Relaxed structures from a DFT study of interstitial H in amorphous Ga-Zn oxide (Ga:Zn = 2:1)

They can include metastable forms and reference structures, such as a clean host or a free molecule. Learned potentials proposed many of the starting structures, and made any amorphous part.

A periodic cell (Ga48HO96Zn24, charge +1), relaxed in HSE06:
169
Lattice="12.9038 0 0 0 12.9038 0 0 0 12.9038" pbc="T T T"
O 6.671 6.303 0.037
O 8.979 0.193 0.23
Ga 5.546 2.695 0.179
O 10.852 2.682 0.208
Zn 2.435 4.734 0.151
Ga 12.155 10.894 0.23
O 9.348 5.101 0.33
Ga 12.234 7.782 0.258
O 5.792 0.737 0.412
Ga 9.071 3.273 0.364
O 0.646 3.957 0.476
Ga 4.822 9.38 0.481
O 4.338 11.121 0.575
O 3.714 3.123 0.755
O 1.83 0.765 1.068
O 11.499 12.438 1.093
O 6.474 8.987 1.268
O 11.833 9.32 1.274
O 9.143 10.431 1.266
O 11.84 6.403 1.407
Ga 1.998 7.813 1.624
Ga 9.706 12.138 1.613
Ga 5.248 12.295 1.629
Ga 6.987 7.179 1.662
O 8.786 7.349 1.738
O 3.736 8.445 1.668
O 2.035 5.993 1.812
Ga 10.077 6.09 1.848
Zn 12.896 0.677 1.992
O 5.927 3.158 1.973
Zn 0.268 5.054 2.015
O 8.907 2.576 2.078
Ga 7.645 10.035 2.185
O 6.844 11.726 2.404
Ga 4.139 3.378 2.527
Zn 10.656 2.99 2.672
Ga 2.567 0.587 2.763
O 12.279 2.22 3.024
Ga 7.414 2.963 3.049
O 1.042 8.617 3.001
O 4.083 12.492 3.04
O 5.943 6.953 3.11
Ga 12.167 9.108 3.09
O 10.256 4.847 3.168
Ga 4.576 8.131 3.322
O 9.403 12.343 3.376
O 1.026 12.77 3.431
O 3.136 2.193 3.523
O 4.083 4.753 3.643
O 11.002 7.84 3.769
O 7.528 4.54 3.922
O 0.575 4.697 3.934
Zn 2.385 5.651 3.903
O 8.068 9.398 3.861
Ga 7.66 12.629 3.86
O 7.079 1.422 4.015
O 5.103 9.762 4.003
O 11.957 10.668 4.056
Zn 5.78 5.344 4.333
O 3.207 7.459 4.314
Ga 0.172 2.961 4.513
Ga 9.434 8.278 4.633
Zn 3.797 11.198 4.558
Ga 9.201 5.092 4.737
Zn 12.183 6.324 4.723
O 1.931 10.574 4.85
Zn 10.255 11.187 4.803
Ga 0.457 11.694 4.79
Ga 1.811 8.681 4.874
Ga 6.635 9.906 5.003
O 8.507 6.793 5.057
O 7.178 11.624 5.33
O 1.327 1.821 5.443
Ga 3.058 2.355 5.433
O 0.767 7.243 5.373
Zn 6.165 1.748 5.656
O 10.856 5.477 5.729
O 4.309 1.172 5.961
O 9.123 3.618 6.023
O 9.848 9.485 5.986
O 12.066 2.779 6.054
O 5.27 6.135 6.117
O 3.021 3.994 6.225
O 9.617 12.367 6.152
O 6.207 3.523 6.26
Zn 7.061 6.868 6.321
O 12.573 12.555 6.255
Zn 3.687 7.12 6.444
O 6.585 8.766 6.407
O 4.446 11.293 6.467
O 2.759 8.792 6.578
Ga 10.838 3.933 6.707
Ga 0.266 1.357 6.971
Zn 4.81 4.459 7.109
Ga 7.99 12.239 7.069
O 6.688 0.626 7.191
Ga 7.719 3.807 7.189
Ga 4.925 0.001 7.263
O 12.653 9.037 7.261
Zn 0.8 7.395 7.36
Ga 10.89 12.587 7.429
Ga 10.9 9.363 7.463
Ga 3.349 10.213 7.499
O 7.61 5.596 7.698
O 2.413 6.393 7.692
Ga 2.311 4.621 7.844
O 11.595 1.214 8.135
Ga 6.361 9.336 8.098
O 7.185 10.961 8.26
O 1.491 1.259 8.36
O 11.271 11.027 8.377
O 2.095 11.139 8.408
O 0.764 4.005 8.549
O 10.797 4.188 8.507
Zn 0.403 10.381 8.465
O 9.084 12.848 8.583
O 4.628 9.394 8.711
O 7.906 3.005 8.801
O 3.847 4.082 8.787
O 12.568 6.69 8.884
O 4.433 0.053 8.979
O 7.318 8.084 9.123
O 10.35 8.502 9.067
Ga 12.289 4.957 9.236
Ga 7.163 6.166 9.341
Zn 2.49 12.788 9.303
Ga 8.395 1.385 9.438
Zn 1.431 2.556 9.757
Zn 9.363 4.001 9.811
Ga 11.418 1.464 9.915
Ga 11.935 7.984 9.993
Ga 8.79 8.715 10.026
O 0.344 9.246 10.135
Ga 7.295 11.487 10.065
O 5.608 5.858 10.157
Zn 10.617 11.24 10.248
Zn 4.714 1.074 10.521
O 9.761 2.16 10.487
O 8.502 5.581 10.474
Ga 4.568 9.769 10.522
O 8.782 10.498 10.542
O 7.268 0.395 10.623
Ga 4.05 4.167 10.61
O 12.688 2.374 10.848
O 11.383 12.845 10.914
O 11.714 4.888 11.046
O 5.932 10.816 10.996
O 2.946 0.456 11.244
O 2.417 3.362 11.173
O 2.968 10.243 11.178
O 5.168 2.778 11.259
H 11.588 5.85 11.394
O 11.478 7.281 11.611
Ga 1.382 9.502 11.597
O 8.7 8.027 11.725
Ga 5.215 6.597 11.769
O 4.834 8.39 11.825
O 11.13 10.188 11.822
O 3.809 5.48 11.954
Ga 12.272 3.528 12.197
Ga 8.41 6.275 12.163
Ga 7.44 0.809 12.434
Zn 10.706 0.835 12.424
Zn 2.428 1.93 12.521
O 7.52 2.668 12.526
Zn 2.728 11.882 12.463
Zn 9.504 9.524 12.566
O 0.985 10.954 12.695
O 1.167 8.09 12.858

A periodic cell (Ga48HO96Zn24, charge +1), relaxed in r2SCAN:
169
Lattice="12.9038 0 0 0 12.9038 0 0 0 12.9038" pbc="T T T"
Zn 2.45 4.657 0.119
Ga 5.558 2.727 0.156
O 10.898 2.748 0.198
O 9.043 0.261 0.286
Ga 9.102 3.341 0.28
O 9.391 5.163 0.259
Ga 12.19 10.877 0.271
O 5.816 0.77 0.509
Ga 4.767 9.33 0.459
O 4.388 11.105 0.517
O 3.721 3.08 0.731
O 0.769 3.588 0.659
O 1.879 0.632 1.025
O 9.144 10.398 1.145
O 11.551 12.494 1.095
O 11.931 6.124 1.312
O 6.412 8.969 1.299
O 11.696 9.415 1.305
O 2.039 5.86 1.65
Ga 7.011 7.192 1.585
Ga 1.896 7.665 1.562
O 3.65 8.378 1.608
Ga 9.761 12.052 1.576
Ga 5.25 12.266 1.628
O 8.835 7.354 1.694
Ga 10.152 6.09 1.838
O 5.921 3.329 1.937
Zn 0.007 0.719 2.001
O 8.904 2.65 2.01
Zn 0.401 4.854 2.09
Ga 7.685 10.014 2.085
O 6.85 11.692 2.369
Ga 4.092 3.441 2.483
Zn 10.668 3.027 2.586
Ga 2.58 0.555 2.746
Ga 7.409 2.99 2.964
O 5.938 6.907 3.025
O 1.007 8.46 3.002
Ga 12.157 9.088 3.007
O 12.226 2.204 3.081
O 4.091 12.457 3.054
O 10.193 4.845 3.19
Ga 4.537 8.07 3.251
O 9.408 12.324 3.355
O 1.028 12.773 3.432
O 3.119 2.194 3.461
O 4.021 4.717 3.718
O 11.043 7.748 3.717
O 8.1 9.37 3.796
Ga 7.645 12.639 3.792
O 7.014 1.438 3.919
O 5.084 9.709 3.949
O 0.525 4.706 4.012
O 11.932 10.609 4.1
O 7.468 4.372 4.156
Zn 5.775 5.33 4.162
O 3.257 7.407 4.372
Zn 2.353 5.544 4.512
Zn 3.742 11.086 4.46
Ga 0.07 2.989 4.57
Ga 9.478 8.253 4.569
Ga 0.442 11.651 4.746
Ga 9.219 5.054 4.806
Zn 12.204 6.326 4.752
O 1.895 10.496 4.759
Zn 10.186 11.152 4.785
O 8.498 6.773 4.93
Ga 1.813 8.6 4.858
Ga 6.652 9.885 4.907
Ga 2.968 2.567 5.316
O 7.2 11.604 5.255
O 1.291 1.861 5.425
Zn 6.191 2.044 5.516
O 0.874 7.102 5.48
O 10.85 5.521 5.791
O 5.328 6.119 6.028
O 9.859 9.444 5.964
O 4.274 1.559 6.09
O 2.739 4.233 6.067
O 12.038 2.87 6.161
O 9.114 3.691 6.231
O 9.64 12.348 6.223
O 12.643 12.589 6.232
Zn 7.148 6.944 6.253
O 6.489 8.753 6.338
O 4.319 11.398 6.382
H 5.337 5.235 6.469
Zn 3.77 7.184 6.528
O 2.785 8.838 6.554
O 5.96 3.565 6.672
O 6.649 0.726 6.907
Ga 10.863 4.062 6.903
Ga 0.252 1.454 6.981
Ga 7.949 12.323 6.991
Ga 4.928 0.052 7.074
Ga 7.623 3.954 7.281
O 12.679 9.085 7.279
Ga 11.073 12.537 7.319
Zn 0.835 7.429 7.484
Ga 10.897 9.392 7.482
Ga 3.326 10.263 7.492
O 7.691 5.768 7.667
Ga 2.439 4.75 7.829
O 2.548 6.534 7.848
Zn 4.762 2.61 7.935
Ga 6.346 9.377 8.04
O 11.505 1.225 8.099
O 7.007 11.063 8.057
O 1.456 1.348 8.364
O 11.269 11.068 8.409
Zn 0.442 10.418 8.536
O 2.147 11.244 8.463
O 0.856 4.193 8.561
O 8.628 0.021 8.726
O 4.467 0.752 8.726
O 10.92 4.283 8.732
O 4.605 9.425 8.667
O 7.744 3.198 8.931
O 3.733 3.89 8.871
O 12.543 6.789 8.981
O 10.261 8.604 9.088
O 7.322 8.252 9.151
Zn 2.564 0.054 9.273
Ga 7.2 6.347 9.308
Ga 12.457 5.055 9.506
Ga 8.216 1.575 9.575
Zn 1.406 2.684 9.719
Zn 9.317 4.14 9.824
Ga 7.313 11.745 9.821
Ga 11.304 1.621 9.862
O 5.622 5.958 10.024
Ga 11.804 8.093 10.033
Ga 8.749 8.91 10.168
O 0.302 9.292 10.157
Zn 10.532 11.388 10.301
O 8.561 5.768 10.43
O 8.673 10.704 10.418
O 9.666 2.3 10.505
Ga 4.561 9.884 10.48
O 5.62 11.374 10.559
Zn 4.955 0.587 10.693
O 12.556 2.67 10.66
Ga 4.004 4.009 10.694
O 7.112 0.566 10.755
O 11.377 0.108 10.862
O 3.043 0.335 11.212
O 5.119 2.632 11.26
O 2.336 3.312 11.267
O 2.953 10.107 11.252
O 12.517 5.207 11.417
Ga 1.332 9.378 11.647
Ga 5.242 6.622 11.659
O 11.21 7.625 11.699
O 5.034 8.489 11.727
O 8.62 8.208 11.848
O 11.075 10.417 11.838
O 3.875 5.435 11.912
Ga 8.461 6.409 12.142
Ga 12.421 3.539 12.268
Zn 10.79 0.853 12.48
Zn 2.479 1.833 12.525
O 7.516 2.721 12.528
Zn 2.686 11.806 12.479
Ga 7.48 0.846 12.559
Ga 12.49 6.714 12.563
O 1.129 7.825 12.726
O 1.049 10.789 12.836
O 6.685 6.313 12.875
Zn 10.112 9.053 12.88

A periodic cell (Ga48HO96Zn24, charge +1), relaxed in HSE06:
169
Lattice="12.9038 0 0 0 12.9038 0 0 0 12.9038" pbc="T T T"
Zn 2.451 4.652 0.125
Ga 5.555 2.706 0.163
O 10.888 2.748 0.181
O 9.372 5.151 0.243
O 9.038 0.258 0.294
Ga 9.097 3.33 0.278
Ga 12.2 10.886 0.279
O 5.82 0.755 0.512
Ga 4.773 9.321 0.463
O 4.398 11.093 0.511
O 3.723 3.073 0.738
O 0.75 3.607 0.652
O 1.86 0.651 1.051
O 11.55 12.498 1.101
O 9.138 10.4 1.15
O 11.912 6.122 1.298
O 6.417 8.97 1.301
O 11.699 9.445 1.322
O 2.033 5.873 1.641
Ga 7.006 7.192 1.575
Ga 1.896 7.673 1.564
O 3.649 8.386 1.613
Ga 9.763 12.048 1.574
Ga 5.249 12.253 1.627
O 8.825 7.328 1.684
Ga 10.134 6.063 1.809
O 5.918 3.301 1.942
Zn 0.003 0.721 2.027
O 8.899 2.652 2.008
Zn 0.399 4.872 2.085
Ga 7.685 10.014 2.092
O 6.843 11.685 2.378
Ga 4.098 3.417 2.489
Zn 10.651 3.019 2.607
Ga 2.579 0.549 2.753
Ga 7.409 2.984 2.967
O 5.926 6.904 3.004
O 1.009 8.464 3.002
Ga 12.164 9.103 3.017
O 4.081 12.441 3.04
O 12.211 2.209 3.102
O 10.181 4.844 3.178
Ga 4.534 8.067 3.252
O 9.401 12.319 3.349
O 3.14 2.174 3.477
O 1.033 12.782 3.456
O 4.022 4.698 3.711
O 11.056 7.775 3.737
O 8.103 9.365 3.796
Ga 7.645 12.635 3.793
O 7.029 1.436 3.927
O 0.527 4.705 4.009
O 5.089 9.694 3.961
O 7.469 4.375 4.142
Zn 5.771 5.333 4.148
O 11.938 10.621 4.108
O 3.255 7.401 4.368
Zn 2.358 5.533 4.506
Zn 3.745 11.077 4.464
Ga 0.062 2.999 4.579
Ga 9.486 8.258 4.577
Ga 9.217 5.061 4.795
Zn 12.207 6.344 4.753
O 1.892 10.491 4.761
Zn 10.189 11.165 4.789
Ga 0.448 11.65 4.756
O 8.51 6.779 4.937
Ga 1.821 8.598 4.863
Ga 6.66 9.879 4.908
Ga 2.967 2.57 5.321
O 7.213 11.595 5.252
O 1.288 1.884 5.435
Zn 6.194 2.034 5.524
O 0.874 7.115 5.485
O 10.854 5.511 5.77
O 5.342 6.119 6.018
O 9.87 9.448 5.966
O 4.272 1.571 6.102
O 2.747 4.234 6.075
O 12.035 2.874 6.168
O 9.109 3.709 6.225
O 9.64 12.353 6.232
O 12.646 12.594 6.238
Zn 7.158 6.948 6.257
O 6.506 8.759 6.343
O 4.31 11.41 6.387
H 5.355 5.238 6.454
Zn 3.778 7.183 6.53
O 2.813 8.845 6.542
O 5.969 3.566 6.666
O 6.639 0.708 6.899
Ga 10.858 4.068 6.894
Ga 0.247 1.456 6.983
Ga 7.948 12.32 6.992
Ga 4.918 0.059 7.075
Ga 7.623 3.962 7.278
O 12.679 9.088 7.292
Ga 11.076 12.543 7.318
Zn 0.834 7.425 7.486
Ga 10.903 9.401 7.484
Ga 3.336 10.262 7.495
O 7.687 5.769 7.671
Ga 2.448 4.756 7.835
O 2.554 6.536 7.845
Zn 4.761 2.621 7.929
Ga 6.357 9.38 8.041
O 11.501 1.225 8.1
O 7.021 11.059 8.06
O 1.437 1.348 8.375
O 11.27 11.075 8.402
Zn 0.448 10.415 8.543
O 2.156 11.237 8.463
O 0.865 4.213 8.571
O 8.61 0.026 8.725
O 4.461 0.754 8.723
O 10.917 4.305 8.716
O 4.619 9.431 8.667
O 7.747 3.188 8.915
O 3.731 3.887 8.882
O 12.541 6.79 8.98
O 7.34 8.258 9.145
O 10.27 8.616 9.087
Zn 2.558 0.055 9.263
Ga 7.203 6.36 9.307
Ga 12.453 5.059 9.503
Ga 8.211 1.575 9.578
Zn 1.383 2.695 9.72
Zn 9.313 4.142 9.802
Ga 7.32 11.743 9.82
Ga 11.295 1.624 9.86
O 5.62 5.998 10.007
Ga 11.809 8.095 10.025
Ga 8.758 8.913 10.166
O 0.302 9.291 10.161
Zn 10.542 11.389 10.302
O 8.546 5.76 10.43
O 8.68 10.704 10.414
O 9.66 2.304 10.489
Ga 4.569 9.875 10.481
O 5.629 11.362 10.553
Zn 4.953 0.576 10.685
O 12.534 2.686 10.655
Ga 3.986 3.982 10.706
O 7.117 0.559 10.759
O 11.369 0.12 10.86
O 3.042 0.323 11.214
O 2.956 10.084 11.243
O 5.114 2.622 11.271
O 2.327 3.29 11.275
O 12.506 5.215 11.412
Ga 5.232 6.617 11.647
Ga 1.332 9.37 11.645
O 11.229 7.643 11.694
O 5.026 8.484 11.733
O 8.639 8.198 11.837
O 3.879 5.419 11.901
O 11.081 10.437 11.851
Ga 8.447 6.406 12.135
Ga 12.407 3.55 12.264
Zn 10.785 0.846 12.485
Zn 2.48 1.814 12.533
O 7.511 2.706 12.539
Zn 2.702 11.774 12.453
Ga 7.478 0.837 12.56
Ga 12.488 6.717 12.56
O 1.125 7.827 12.73
O 1.052 10.788 12.821
O 6.677 6.324 12.864
Zn 10.118 9.07 12.874

A periodic cell (Ga48HO96Zn24, charge +1), relaxed in r2SCAN:
169
Lattice="12.9038 0 0 0 12.9038 0 0 0 12.9038" pbc="T T T"
O 6.649 6.237 0.081
Ga 5.663 2.739 0.215
O 10.944 2.7 0.169
Zn 2.508 4.666 0.18
O 9.056 0.241 0.252
Ga 9.161 3.298 0.319
O 9.411 5.122 0.325
Ga 12.194 10.836 0.292
O 5.8 0.764 0.401
Ga 4.771 9.332 0.484
O 4.394 11.107 0.518
O 0.849 3.648 0.593
O 3.829 3.09 0.704
O 1.875 0.666 1
O 9.093 10.381 1.097
O 11.559 12.476 1.086
O 11.946 6.11 1.311
O 6.39 8.925 1.343
O 11.635 9.399 1.315
Ga 9.762 12.011 1.538
Ga 1.89 7.68 1.569
O 3.658 8.352 1.605
Ga 5.253 12.287 1.611
Ga 6.984 7.142 1.696
O 8.805 7.311 1.691
O 2.066 5.863 1.827
Ga 10.178 6.124 1.909
Zn 12.896 0.742 1.972
O 8.978 2.618 2.045
O 5.995 3.188 2.008
Zn 0.354 4.809 2.077
Ga 7.662 10.001 2.082
O 6.854 11.708 2.342
Ga 4.18 3.348 2.511
Ga 2.558 0.556 2.732
Zn 10.693 3.045 2.678
O 0.993 8.541 2.937
O 12.33 2.307 3.026
Ga 7.503 2.979 3.048
Ga 12.117 9.065 3.014
O 4.087 12.485 3.023
O 5.923 6.897 3.14
O 10.324 4.881 3.26
Ga 4.532 8.083 3.279
O 9.437 12.269 3.323
O 3.056 2.214 3.441
O 0.989 12.809 3.414
O 10.943 7.728 3.645
O 4.14 4.678 3.686
O 8.063 9.361 3.792
Ga 7.69 12.605 3.781
Zn 2.448 5.586 3.944
O 7.154 1.417 3.976
O 7.607 4.516 3.989
O 0.605 4.732 4.017
O 5.058 9.725 3.964
O 11.936 10.59 4.105
O 3.158 7.42 4.295
Zn 5.833 5.299 4.374
Zn 3.78 11.168 4.528
Ga 0.161 3.006 4.575
Ga 9.428 8.26 4.593
Zn 12.176 6.303 4.702
O 1.908 10.571 4.735
Ga 0.426 11.672 4.733
Ga 9.258 5.092 4.838
Ga 1.765 8.682 4.82
Zn 10.206 11.15 4.79
Ga 6.626 9.877 4.926
O 8.509 6.784 5.076
O 7.177 11.605 5.248
Ga 3.031 2.421 5.357
O 0.634 7.365 5.404
O 1.311 1.84 5.461
Zn 6.174 1.814 5.562
O 4.308 1.257 5.845
O 10.886 5.535 5.845
O 9.826 9.473 5.953
O 12.072 2.88 6.133
O 2.959 4.076 6.147
O 5.227 6.162 6.113
O 6.193 3.585 6.221
O 9.165 3.676 6.216
O 9.601 12.359 6.195
O 12.588 12.593 6.216
Zn 7.032 6.874 6.291
Zn 3.67 7.193 6.43
O 6.543 8.749 6.351
O 4.371 11.358 6.426
O 2.752 8.862 6.505
Ga 10.891 4.043 6.909
Ga 0.218 1.429 6.982
Ga 7.919 12.253 6.988
O 6.649 0.675 7.076
Zn 4.765 4.49 7.069
Ga 4.872 0.081 7.179
Ga 7.656 3.876 7.238
Ga 11.013 12.543 7.322
Zn 0.677 7.432 7.385
O 12.566 9.079 7.363
Ga 10.798 9.404 7.506
Ga 3.31 10.258 7.485
O 2.339 6.491 7.646
O 7.578 5.673 7.729
Ga 2.252 4.717 7.768
O 11.448 1.249 8.069
Ga 6.316 9.314 8.05
O 7.088 10.951 8.095
O 1.372 1.277 8.402
O 11.2 11.075 8.413
O 2.08 11.156 8.475
O 0.761 4.089 8.558
Zn 0.384 10.382 8.564
O 3.791 4.176 8.723
O 10.872 4.239 8.746
O 4.575 9.366 8.67
O 8.698 12.821 8.736
O 4.345 0.282 8.866
O 7.684 3.132 8.911
O 12.49 6.74 8.967
O 10.2 8.565 9.098
O 7.242 8.166 9.215
Zn 2.478 12.872 9.276
Ga 7.134 6.267 9.373
Ga 8.209 1.489 9.482
Ga 12.402 5.019 9.509
Zn 1.461 2.628 9.729
Ga 11.316 1.605 9.85
Zn 9.27 4.081 9.832
Ga 7.379 11.658 9.823
Ga 11.774 8.062 10.009
O 5.569 5.856 10.168
Ga 8.698 8.837 10.196
O 0.278 9.246 10.19
Zn 10.535 11.361 10.307
O 9.639 2.232 10.458
Ga 4.008 4.329 10.531
O 8.455 5.65 10.523
Ga 4.552 9.754 10.484
O 8.701 10.628 10.492
Zn 4.905 0.027 10.685
O 7.06 0.515 10.699
O 12.599 2.619 10.67
O 5.752 11.136 10.664
O 11.41 0.082 10.834
H 6.198 3.251 10.816
O 2.538 3.282 11.149
O 3.065 0.281 11.295
O 5.349 3.148 11.272
O 2.967 10.055 11.282
O 12.483 5.179 11.407
O 11.19 7.608 11.688
Ga 1.34 9.324 11.653
Ga 5.224 6.61 11.802
O 5.06 8.452 11.775
O 3.707 5.599 11.917
O 8.592 8.131 11.874
O 11.079 10.412 11.854
Ga 8.435 6.348 12.234
Ga 12.441 3.515 12.254
Ga 7.497 0.789 12.49
Zn 10.822 0.807 12.455
Zn 2.578 1.841 12.486
O 7.571 2.674 12.53
Ga 12.464 6.693 12.548
Zn 2.639 11.784 12.563
O 1.134 7.756 12.732
Zn 10.085 9.042 12.856
O 1.058 10.709 12.881

A periodic cell (Ga48HO96Zn24, charge +1), relaxed in HSE06:
169
Lattice="12.9038 0 0 0 12.9038 0 0 0 12.9038" pbc="T T T"
O 6.647 6.254 0.071
Ga 5.661 2.725 0.23
O 10.932 2.701 0.152
Zn 2.509 4.658 0.175
O 9.047 0.241 0.264
Ga 9.156 3.282 0.326
O 9.386 5.107 0.31
Ga 12.196 10.845 0.294
O 5.805 0.759 0.415
Ga 4.778 9.329 0.482
O 4.406 11.101 0.514
O 0.831 3.667 0.582
O 3.83 3.084 0.714
O 1.866 0.68 1.018
O 9.085 10.387 1.103
O 11.556 12.48 1.088
O 11.92 6.102 1.292
O 6.396 8.933 1.341
O 11.633 9.429 1.331
Ga 9.763 12.009 1.539
Ga 1.886 7.698 1.566
O 3.654 8.367 1.602
Ga 5.252 12.279 1.613
Ga 6.987 7.152 1.683
O 8.804 7.291 1.69
O 2.054 5.882 1.813
Ga 10.15 6.079 1.868
Zn 12.895 0.743 1.991
O 5.988 3.173 2.019
O 8.967 2.623 2.053
Zn 0.346 4.825 2.066
Ga 7.661 10.007 2.091
O 6.848 11.706 2.352
Ga 4.177 3.333 2.518
Ga 2.559 0.553 2.735
Zn 10.669 3.032 2.722
O 0.989 8.549 2.935
O 12.312 2.304 3.05
Ga 12.119 9.086 3.023
O 4.077 12.47 3.011
Ga 7.495 2.975 3.059
O 5.911 6.901 3.11
O 10.298 4.88 3.248
Ga 4.532 8.09 3.269
O 9.429 12.265 3.319
O 0.996 12.815 3.429
O 3.076 2.196 3.455
O 4.125 4.677 3.669
O 10.96 7.762 3.678
O 8.063 9.355 3.792
Ga 7.689 12.602 3.786
Zn 2.441 5.603 3.899
O 7.161 1.412 3.984
O 7.594 4.51 4
O 0.601 4.734 4.003
O 5.068 9.717 3.97
O 11.941 10.608 4.112
Zn 5.817 5.313 4.346
O 3.159 7.429 4.28
Zn 3.782 11.156 4.53
Ga 0.158 3.019 4.58
Ga 9.433 8.264 4.601
Zn 12.171 6.335 4.703
O 1.904 10.569 4.739
Ga 0.432 11.677 4.738
Ga 9.25 5.102 4.832
Ga 1.771 8.684 4.821
Zn 10.206 11.16 4.795
Ga 6.634 9.87 4.93
O 8.511 6.79 5.077
O 7.196 11.592 5.248
Ga 3.031 2.411 5.369
O 0.647 7.37 5.406
O 1.307 1.858 5.465
Zn 6.174 1.8 5.572
O 4.306 1.247 5.847
O 10.886 5.534 5.825
O 9.831 9.477 5.958
O 12.08 2.894 6.143
O 5.234 6.156 6.095
O 6.199 3.561 6.243
O 9.168 3.693 6.212
O 2.972 4.051 6.175
O 9.607 12.363 6.208
O 12.596 12.6 6.22
Zn 7.034 6.875 6.298
Zn 3.669 7.183 6.416
O 6.547 8.751 6.358
O 4.37 11.354 6.43
O 2.774 8.865 6.491
Ga 10.891 4.056 6.898
Ga 0.218 1.437 6.983
Ga 7.924 12.244 6.994
O 6.645 0.649 7.071
Zn 4.772 4.483 7.061
Ga 4.871 0.073 7.175
Ga 7.662 3.874 7.236
Ga 11.024 12.547 7.32
Zn 0.682 7.431 7.384
O 12.564 9.079 7.368
Ga 10.803 9.411 7.507
Ga 3.32 10.249 7.485
O 2.346 6.49 7.64
O 7.568 5.666 7.733
Ga 2.271 4.721 7.782
O 11.451 1.247 8.071
Ga 6.325 9.313 8.055
O 7.103 10.941 8.1
O 1.361 1.285 8.408
O 11.204 11.08 8.406
O 2.091 11.143 8.471
O 0.779 4.113 8.577
Zn 0.389 10.376 8.566
O 3.804 4.196 8.736
O 10.879 4.261 8.731
O 4.586 9.364 8.673
O 8.682 12.819 8.744
O 4.337 0.289 8.853
O 7.703 3.12 8.899
O 12.49 6.748 8.967
O 10.206 8.575 9.097
O 7.254 8.162 9.212
Zn 2.474 12.872 9.253
Ga 7.138 6.267 9.373
Ga 8.211 1.485 9.492
Ga 12.403 5.032 9.504
Zn 1.445 2.641 9.736
Ga 11.316 1.601 9.849
Zn 9.277 4.079 9.81
Ga 7.384 11.654 9.824
Ga 11.777 8.068 10.003
O 5.58 5.864 10.171
Ga 8.705 8.835 10.193
O 0.278 9.247 10.191
Zn 10.538 11.357 10.306
O 9.642 2.232 10.446
Ga 4.008 4.318 10.541
O 8.454 5.643 10.517
Ga 4.555 9.747 10.483
O 8.7 10.621 10.49
O 5.749 11.134 10.646
Zn 4.9 0.021 10.663
O 7.066 0.508 10.707
O 12.589 2.616 10.674
O 11.398 0.085 10.833
H 6.207 3.27 10.851
O 2.546 3.268 11.155
O 3.066 0.269 11.295
O 5.358 3.16 11.294
O 2.969 10.031 11.282
O 12.47 5.182 11.399
O 11.205 7.62 11.682
Ga 1.336 9.319 11.651
Ga 5.22 6.611 11.794
O 5.059 8.451 11.777
O 3.71 5.597 11.911
O 8.609 8.118 11.864
O 11.081 10.422 11.861
Ga 12.426 3.521 12.247
Ga 8.422 6.341 12.219
Ga 7.492 0.783 12.495
Zn 10.812 0.801 12.457
Zn 2.584 1.823 12.488
O 7.567 2.662 12.542
Ga 12.46 6.692 12.541
Zn 2.65 11.759 12.544
O 1.124 7.76 12.734
Zn 10.087 9.055 12.857
O 1.052 10.711 12.862
